Relaxed structures: Imma SiB3(010) on I-42d CuGaS2(103)

2 cells of SiB3(010) on 2 of CuGaS2(103), with [10-1] along [3-1-1]; the film is strained by +2.7% and −5.0% in the plane and +0.5% along its normal. The learned potential PET-MAD placed the film on the substrate, for up to three pairs of terminations. DFT then relaxed up to 6 Å on each side of the interface, with the rest of the substrate held and the rest of the film rigid, and the same atoms of each slab alone.

The interface (192 B, 32 Cu, 32 Ga, 64 S and 64 Si atoms), relaxed in r2SCAN+rVV10:
384
Lattice="2.6528 9.5236 0 -10.611 0 0 0 0 61.44" pbc="T T F"
S -6.769 0.803 6.508
S -1.463 0.803 6.508
S -3.984 6.67 7.327
S 1.322 6.67 7.327
Ga -3.12 8.774 7.523
Ga 2.185 8.774 7.523
S -9.267 3.039 8.233
S -3.961 3.039 8.233
Ga -8.309 5.022 8.429
Ga -3.004 5.022 8.429
Cu -7.781 1.152 8.474
Cu -2.476 1.152 8.474
S -6.655 8.917 8.96
S -1.349 8.917 8.96
Cu -5.209 7.101 9.234
Cu 0.097 7.101 9.234
S -6.535 5.278 9.753
S -1.229 5.278 9.753
Ga -5.304 3.321 10.033
Ga 0.002 3.321 10.033
S -6.664 1.549 10.441
S -1.358 1.549 10.441
Ga -7.932 9.28 10.811
Ga -2.627 9.28 10.811
S -3.982 7.458 11.153
S 1.323 7.458 11.153
Cu -7.978 5.607 11.506
Cu -2.672 5.607 11.506
S -9.297 3.783 11.89
S -3.991 3.783 11.89
Cu -7.958 1.97 12.265
Cu -2.653 1.97 12.265
S -9.285 0.145 12.631
S -3.979 0.145 12.631
Ga -5.306 7.84 12.993
Ga 0 7.84 12.993
S -6.634 6.013 13.358
S -1.329 6.013 13.358
Ga -5.306 4.187 13.722
Ga 0 4.187 13.722
S -6.632 2.358 14.085
S -1.326 2.358 14.085
Cu -5.306 0.533 14.45
Cu 0 0.533 14.45
S -3.977 8.23 14.815
S 1.329 8.23 14.815
Cu -7.958 6.403 15.179
Cu -2.653 6.403 15.179
S -9.285 4.579 15.545
S -3.979 4.579 15.545
Ga -7.958 2.75 15.908
Ga -2.653 2.75 15.908
S -9.287 0.923 16.272
S -3.982 0.923 16.272
Ga -5.306 8.62 16.636
Ga 0 8.62 16.636
S -6.632 6.791 16.999
S -1.326 6.791 16.999
Cu -5.305 4.967 17.365
Cu 0 4.967 17.365
S -6.629 3.14 17.729
S -1.324 3.14 17.729
Cu -5.306 1.313 18.093
Cu 0 1.313 18.093
S -3.979 9.012 18.459
S 1.326 9.012 18.459
Ga -7.958 7.183 18.822
Ga -2.653 7.183 18.822
S -3.982 5.357 19.186
S 1.324 5.357 19.186
Ga -7.958 3.53 19.55
Ga -2.653 3.53 19.55
S -9.285 1.701 19.913
S -3.979 1.701 19.913
Cu -5.306 9.4 20.279
Cu 0 9.4 20.279
S -6.629 7.573 20.643
S -1.324 7.573 20.643
Cu -5.306 5.747 21.008
Cu 0 5.747 21.008
S -6.632 3.922 21.373
S -1.326 3.922 21.373
Ga -5.306 2.093 21.736
Ga 0 2.093 21.736
S -6.634 0.267 22.1
S -1.329 0.267 22.1
Ga -7.958 7.963 22.465
Ga -2.653 7.963 22.465
S -3.979 6.135 22.828
S 1.326 6.135 22.828
Cu -7.958 4.31 23.193
Cu -2.653 4.31 23.193
S -9.282 2.483 23.558
S -3.977 2.483 23.558
Cu -7.958 0.657 23.922
Cu -2.653 0.657 23.922
S -1.326 8.345 24.268
S -6.611 8.365 24.289
Ga -5.33 6.513 24.631
Ga -0.004 6.516 24.673
S -6.559 4.626 24.974
S -1.354 4.681 25.005
Ga -0.063 2.825 25.315
Ga -5.196 2.845 25.526
S -6.583 0.977 25.687
S -1.407 1.099 25.739
Cu 2.359 8.745 25.745
Cu -2.654 8.621 26.15
Cu -8.204 4.955 26.37
S -3.965 6.776 26.437
S 1.377 6.889 26.446
Cu -2.78 4.833 26.845
S -9.281 3.221 27.188
Ga -7.926 1.449 27.407
S -4.217 3.209 27.554
S -1.092 9.069 27.7
Ga -2.423 1.569 28.001
Ga -4.489 7.849 28.348
S -6.48 9.127 28.3
Cu -0.625 3.118 28.437
S -1.2 5.289 28.384
Ga 0.219 7.243 28.522
Cu -2.728 9.308 29.15
S -6.758 1.533 29.485
Cu -5.102 3.624 30.056
Si -8.745 0.769 30.209
S -6.761 5.317 30.342
Cu 1.557 8.033 30.309
Si 0.476 2.615 30.422
Si -1.764 5.713 30.423
Si -3.376 7.383 30.401
S -2.708 0.554 30.492
Si 0.16 6.621 31.414
Si -5.286 6.509 31.481
Si -1.319 1.761 31.57
Si -5.91 2.29 31.724
B -9.149 3.64 31.888
B -2.583 4.67 31.922
B -2.545 8.473 31.937
B -4.061 3.596 32.009
B -7.722 4.758 31.951
B -7.957 8.415 31.974
B -6.487 9.463 31.976
B -1.061 9.505 32.03
B 1.256 5.295 32.413
B -5.316 0.574 32.483
B -7.554 3.119 32.505
B -2.4 3.066 32.509
B -4.151 5.259 32.54
B -6.334 7.835 32.485
B -0.94 7.86 32.534
B -0.087 0.526 32.575
B 0.334 4.067 33.302
B -1.446 4.291 33.327
B -3.642 8.879 33.331
B -5.386 9.063 33.346
B -9.241 0.997 33.394
B -9.021 2.618 33.361
B -7.961 5.777 33.377
B -2.674 5.756 33.35
B -7.744 7.401 33.402
B -2.437 7.392 33.351
B -3.928 0.98 33.458
B -3.77 2.611 33.458
B -5.003 4.083 33.489
B -6.744 4.352 33.455
B 1.668 8.841 33.459
B -0.075 9.061 33.483
B 1.209 5.296 34.23
B -5.4 0.535 34.289
B -7.649 3.117 34.319
B -2.318 3.102 34.297
B -4.052 5.294 34.342
B -1.031 7.846 34.325
B -6.288 7.851 34.273
B -0.044 0.534 34.352
B -9.277 3.641 34.776
B -7.815 4.757 34.813
B -2.436 4.759 34.796
B -7.875 8.414 34.836
B -2.65 8.395 34.793
B -6.389 9.506 34.805
B -3.909 3.66 34.853
B -1.166 9.474 34.852
Si -6.527 1.838 35.342
Si -1.192 1.799 35.343
Si -5.189 6.558 35.34
Si 0.103 6.579 35.324
Si -8.027 0.236 36.549
Si -3.234 0.828 36.549
Si -4.482 2.791 36.547
Si 0.309 3.389 36.549
Si -1.395 4.998 36.549
Si -7.213 5.59 36.549
Si -8.461 7.552 36.547
Si -3.67 8.151 36.549
Si -6.514 1.837 37.754
Si -1.206 1.788 37.753
Si -5.185 6.55 37.753
Si 0.118 6.599 37.754
B -3.91 3.631 38.285
B -9.247 3.657 38.275
B -2.45 4.731 38.275
B -7.787 4.757 38.286
B -7.889 8.392 38.285
B -2.615 8.419 38.275
B -6.429 9.492 38.275
B -1.156 9.519 38.286
B -5.409 0.546 38.831
B -0.086 0.513 38.76
B -7.634 3.114 38.76
B -2.312 3.079 38.829
B -4.065 5.275 38.76
B 1.223 5.308 38.831
B -6.291 7.84 38.829
B -1.002 7.876 38.76
B -9.27 1 39.677
B -3.966 1.001 39.724
B -9.056 2.624 39.677
B -3.752 2.624 39.722
B -4.974 4.08 39.681
B 0.332 4.079 39.719
B -6.724 4.307 39.682
B -1.419 4.307 39.718
B -7.945 5.762 39.724
B -2.638 5.762 39.677
B -7.731 7.386 39.722
B -2.424 7.385 39.677
B -3.647 8.84 39.719
B 1.658 8.842 39.681
B -5.398 9.068 39.718
B -0.092 9.069 39.682
B -5.392 0.511 40.642
B -0.104 0.545 40.57
B -7.615 3.081 40.571
B -2.327 3.113 40.64
B -4.083 5.306 40.57
B 1.24 5.273 40.642
B -0.983 7.843 40.571
B -6.306 7.875 40.64
B -9.214 3.628 41.115
B -3.942 3.655 41.125
B -7.757 4.732 41.127
B -2.482 4.757 41.115
B -7.921 8.417 41.125
B -2.582 8.39 41.115
B -6.461 9.518 41.115
B -1.125 9.494 41.127
Si -6.51 1.79 41.645
Si -1.208 1.837 41.645
Si -5.187 6.599 41.645
Si 0.122 6.552 41.645
Si -2.722 0.236 42.854
Si -8.54 0.828 42.854
Si -9.788 2.791 42.852
Si -4.997 3.389 42.853
Si -6.701 4.998 42.854
Si -1.908 5.59 42.854
Si -3.156 7.552 42.852
Si 1.635 8.151 42.853
Si -6.512 1.788 44.057
Si -1.209 1.837 44.058
Si 0.12 6.55 44.057
Si -5.188 6.599 44.058
B -9.216 3.631 44.589
B -3.942 3.657 44.579
B -7.755 4.731 44.579
B -2.482 4.757 44.59
B -7.921 8.419 44.579
B -2.584 8.392 44.589
B -6.461 9.519 44.59
B -1.124 9.492 44.579
B -5.391 0.513 45.064
B -0.104 0.546 45.135
B -7.617 3.079 45.134
B -2.329 3.114 45.064
B -4.083 5.308 45.135
B 1.241 5.275 45.064
B -0.986 7.84 45.134
B -6.308 7.876 45.064
B -9.271 1.001 46.028
B -3.965 1 45.981
B -9.057 2.624 46.027
B -3.75 2.624 45.981
B -4.974 4.079 46.023
B 0.332 4.08 45.985
B -6.725 4.307 46.022
B -1.419 4.307 45.987
B -7.944 5.762 45.981
B -2.639 5.762 46.028
B -7.729 7.385 45.981
B -2.425 7.386 46.027
B -3.648 8.842 45.985
B 1.658 8.84 46.023
B -5.398 9.069 45.987
B -0.093 9.068 46.022
B -5.409 0.545 46.874
B -0.087 0.511 46.946
B -7.633 3.113 46.944
B -2.309 3.081 46.875
B -4.066 5.273 46.946
B 1.223 5.306 46.874
B -6.288 7.843 46.875
B -1.001 7.875 46.944
B -3.909 3.628 47.42
B -9.248 3.655 47.43
B -2.451 4.732 47.432
B -7.788 4.757 47.419
B -7.888 8.39 47.42
B -2.616 8.417 47.43
B -6.43 9.494 47.432
B -1.156 9.518 47.419
Si -6.513 1.837 47.949
Si -1.205 1.79 47.95
Si -5.184 6.552 47.95
Si 0.119 6.599 47.949
Si -8.027 0.236 49.158
Si -3.234 0.828 49.158
Si -4.482 2.791 49.156
Si 0.309 3.389 49.158
Si -1.395 4.998 49.158
Si -7.213 5.59 49.158
Si -8.461 7.552 49.156
Si -3.67 8.151 49.158
Si -1.218 1.755 50.356
Si -6.506 1.871 50.358
Si -5.198 6.517 50.356
Si 0.126 6.633 50.358
B -9.21 3.714 50.82
B -2.495 4.673 50.817
B -2.579 8.476 50.82
B -6.475 9.435 50.817
B -3.794 0.036 50.932
B -3.934 3.59 50.931
B -7.773 4.798 50.932
B -7.913 8.351 50.931
B -0.094 0.489 51.376
B -5.407 0.583 51.418
B -2.323 3.042 51.419
B -7.634 3.138 51.38
B -4.073 5.251 51.376
B 1.225 5.345 51.418
B -6.302 7.804 51.419
B -1.002 7.9 51.38
B -9.23 0.993 52.157
B -9.109 2.632 52.159
B 0.31 4.07 52.18
B -1.409 4.319 52.178
B -2.598 5.755 52.157
B -2.477 7.394 52.159
B -3.669 8.832 52.18
B -5.388 9.08 52.178
B -4.028 1.006 52.418
B -3.702 2.621 52.418
B -4.933 4.086 52.406
B -6.775 4.305 52.406
B -8.007 5.768 52.418
B -7.681 7.383 52.418
B 1.699 8.848 52.406
B -0.143 9.067 52.406
B -5.533 0.479 53.235
B 0.05 0.589 53.201
B -7.779 3.04 53.203
B -2.196 3.146 53.233
B 1.099 5.241 53.235
B -3.93 5.351 53.201
B -1.147 7.802 53.203
B -6.175 7.908 53.233
B -8.902 0.094 53.648
B -2.27 4.856 53.648
B -9.439 3.531 53.651
B -2.807 8.293 53.651
B -3.787 3.691 53.823
B -7.919 4.697 53.82
B -7.766 8.453 53.823
B -1.287 9.459 53.82
Si -7.098 1.401 54.091
Si -0.621 2.235 54.09
Si -0.466 6.163 54.091
Si -4.6 6.997 54.09
Si -2.327 0.52 54.968
Si -5.394 3.094 54.971
Si -6.306 5.281 54.968
Si 1.238 7.856 54.971

The strained slab of Imma SiB3(010) alone (192 B and 64 Si atoms), relaxed in r2SCAN+rVV10:
256
Lattice="2.6528 9.5236 0 -10.611 0 0 0 0 38.4" pbc="T T F"
Si -8.108 1.225 7.091
Si 0.414 2.332 7.1
Si -1.477 5.994 7.096
Si -3.567 7.101 7.097
Si -1.759 1.384 7.997
Si -5.945 2.178 8.005
Si -5.736 6.15 8.007
Si 0.692 6.945 7.996
B -9.18 3.62 8.383
B -2.497 4.711 8.382
B -2.546 8.378 8.385
B -6.479 9.475 8.385
B -3.601 0.015 8.501
B -4.095 3.549 8.499
B -7.582 4.78 8.5
B -8.078 8.314 8.502
B -5.287 0.529 8.902
B -2.408 3.036 8.899
B 1.342 5.295 8.9
B -6.392 7.8 8.903
B -0.163 0.487 8.968
B -7.54 3.085 8.966
B -4.138 5.245 8.966
B -0.905 7.842 8.967
B -9.287 0.97 9.839
B -9.024 2.603 9.838
B 0.355 4.075 9.774
B -1.421 4.255 9.774
B -2.654 5.727 9.838
B -2.391 7.361 9.839
B -3.625 8.834 9.775
B -5.4 9.02 9.775
B -3.937 0.961 9.924
B -3.76 2.605 9.921
B -7.917 5.725 9.922
B -7.741 7.369 9.925
B -4.976 4.053 9.978
B -6.701 4.276 9.978
B 1.655 8.818 9.981
B -0.069 9.035 9.979
B -5.398 0.503 10.739
B -2.3 3.064 10.737
B 1.234 5.266 10.738
B -6.28 7.827 10.74
B -0.054 0.515 10.815
B -7.644 3.056 10.814
B -4.033 5.274 10.814
B -1.013 7.814 10.815
B -9.261 3.613 11.266
B -3.879 3.642 11.331
B -7.798 4.688 11.331
B -2.416 4.717 11.266
B -7.859 8.407 11.333
B -2.629 8.373 11.266
B -1.166 9.447 11.332
B -6.396 9.481 11.267
Si -6.513 1.79 11.815
Si -1.186 1.78 11.815
Si -5.164 6.541 11.815
Si 0.12 6.55 11.816
Si -8.018 0.208 13.027
Si -3.224 0.801 13.027
Si -4.472 2.763 13.025
Si 0.319 3.361 13.027
Si -1.386 4.97 13.027
Si -7.204 5.562 13.027
Si -8.452 7.525 13.025
Si -3.66 8.123 13.027
Si -6.505 1.81 14.231
Si -1.196 1.76 14.231
Si -5.176 6.522 14.231
Si 0.127 6.572 14.231
B -9.237 3.629 14.753
B -3.9 3.603 14.762
B -7.778 4.73 14.763
B -2.44 4.703 14.753
B -7.88 8.365 14.762
B -2.606 8.391 14.753
B -6.419 9.465 14.753
B -1.146 9.492 14.763
B -0.076 0.486 15.237
B -7.624 3.086 15.238
B -4.055 5.247 15.237
B -0.992 7.848 15.238
B -5.4 0.518 15.309
B -2.302 3.051 15.307
B 1.232 5.28 15.309
B -6.281 7.813 15.307
B -9.26 0.972 16.155
B -3.956 0.973 16.202
B -9.046 2.596 16.154
B -3.742 2.596 16.2
B -4.964 4.053 16.158
B 0.341 4.051 16.196
B -6.715 4.28 16.16
B -1.409 4.279 16.195
B -7.935 5.735 16.202
B -2.628 5.734 16.155
B -7.721 7.358 16.2
B -2.414 7.358 16.154
B -3.638 8.813 16.196
B 1.668 8.814 16.158
B -5.388 9.041 16.195
B -0.083 9.042 16.16
B -0.094 0.517 17.048
B -7.605 3.053 17.049
B -4.073 5.279 17.048
B -0.973 7.815 17.049
B -5.383 0.484 17.119
B -2.317 3.086 17.117
B 1.249 5.246 17.119
B -6.297 7.847 17.117
B -9.205 3.601 17.593
B -3.932 3.628 17.603
B -7.747 4.705 17.605
B -2.472 4.729 17.593
B -7.911 8.39 17.603
B -2.573 8.362 17.593
B -6.452 9.491 17.593
B -1.115 9.466 17.605
Si -6.5 1.763 18.123
Si -1.198 1.809 18.123
Si 0.131 6.524 18.123
Si -5.177 6.571 18.123
Si -2.712 0.208 19.332
Si -8.53 0.801 19.331
Si -9.778 2.763 19.329
Si -4.987 3.361 19.331
Si -6.691 4.97 19.332
Si -1.898 5.562 19.331
Si -3.146 7.525 19.329
Si 1.645 8.123 19.331
Si -6.502 1.76 20.535
Si -1.199 1.81 20.536
Si 0.13 6.522 20.535
Si -5.178 6.572 20.536
B -9.206 3.603 21.067
B -3.932 3.629 21.057
B -7.746 4.703 21.057
B -2.472 4.73 21.068
B -7.911 8.391 21.057
B -2.574 8.365 21.067
B -6.451 9.492 21.068
B -1.114 9.465 21.057
B -5.381 0.486 21.542
B -2.319 3.086 21.542
B 1.251 5.247 21.542
B -6.298 7.848 21.542
B -0.094 0.518 21.613
B -7.608 3.051 21.611
B -4.073 5.28 21.613
B -0.976 7.813 21.611
B -9.261 0.973 22.506
B -3.955 0.972 22.459
B -9.047 2.596 22.505
B -3.741 2.596 22.459
B -4.964 4.051 22.501
B 0.341 4.053 22.463
B -6.715 4.279 22.5
B -1.409 4.28 22.464
B -7.934 5.734 22.459
B -2.63 5.735 22.506
B -7.72 7.358 22.459
B -2.415 7.358 22.505
B -3.638 8.814 22.463
B 1.668 8.813 22.501
B -5.388 9.042 22.464
B -0.083 9.041 22.5
B -5.399 0.517 23.352
B -0.077 0.484 23.424
B -7.623 3.086 23.422
B -2.299 3.053 23.353
B -4.056 5.246 23.424
B 1.232 5.279 23.352
B -6.279 7.815 23.353
B -0.991 7.847 23.422
B -9.238 3.628 23.907
B -3.899 3.601 23.897
B -7.778 4.729 23.897
B -2.441 4.705 23.91
B -7.878 8.362 23.897
B -2.606 8.39 23.907
B -6.421 9.466 23.91
B -1.146 9.491 23.897
Si -6.504 1.809 24.427
Si -1.195 1.763 24.428
Si -5.174 6.524 24.428
Si 0.128 6.571 24.427
Si -8.018 0.208 25.636
Si -3.224 0.801 25.636
Si -4.472 2.763 25.634
Si 0.319 3.361 25.635
Si -1.386 4.97 25.636
Si -7.204 5.562 25.636
Si -8.452 7.525 25.634
Si -3.66 8.123 25.635
Si -1.209 1.728 26.834
Si -6.496 1.844 26.835
Si -5.188 6.489 26.834
Si 0.136 6.606 26.835
B -9.201 3.686 27.298
B -2.486 4.646 27.294
B -2.569 8.448 27.298
B -6.465 9.408 27.294
B -3.785 0.008 27.41
B -3.924 3.562 27.409
B -7.764 4.77 27.41
B -7.903 8.324 27.409
B -0.084 0.462 27.854
B -5.397 0.555 27.896
B -2.313 3.015 27.896
B -7.625 3.11 27.858
B -4.063 5.223 27.854
B 1.235 5.317 27.896
B -6.292 7.776 27.896
B -0.993 7.872 27.858
B -9.22 0.965 28.634
B -9.099 2.605 28.637
B -2.589 5.727 28.634
B -2.467 7.367 28.637
B 0.32 4.042 28.658
B -1.399 4.291 28.655
B -3.659 8.804 28.658
B -5.378 9.053 28.655
B -4.018 0.979 28.896
B -3.692 2.594 28.896
B -4.923 4.058 28.883
B -6.765 4.278 28.883
B -7.997 5.74 28.896
B -7.671 7.355 28.896
B 1.709 8.82 28.883
B -0.133 9.04 28.883
B -5.523 0.452 29.713
B 0.059 0.561 29.678
B -7.769 3.013 29.68
B -2.186 3.119 29.711
B 1.109 5.213 29.713
B -3.92 5.323 29.678
B -1.137 7.775 29.68
B -6.165 7.88 29.711
B -8.892 0.066 30.126
B -9.429 3.504 30.128
B -2.26 4.828 30.126
B -2.797 8.265 30.128
B -3.777 3.664 30.301
B -7.909 4.669 30.298
B -7.756 8.426 30.301
B -1.278 9.431 30.298
Si -7.088 1.374 30.569
Si -0.611 2.207 30.568
Si -0.456 6.135 30.569
Si -4.59 6.969 30.568
Si -2.317 0.492 31.446
Si -5.384 3.067 31.449
Si -6.296 5.254 31.446
Si 1.248 7.829 31.449
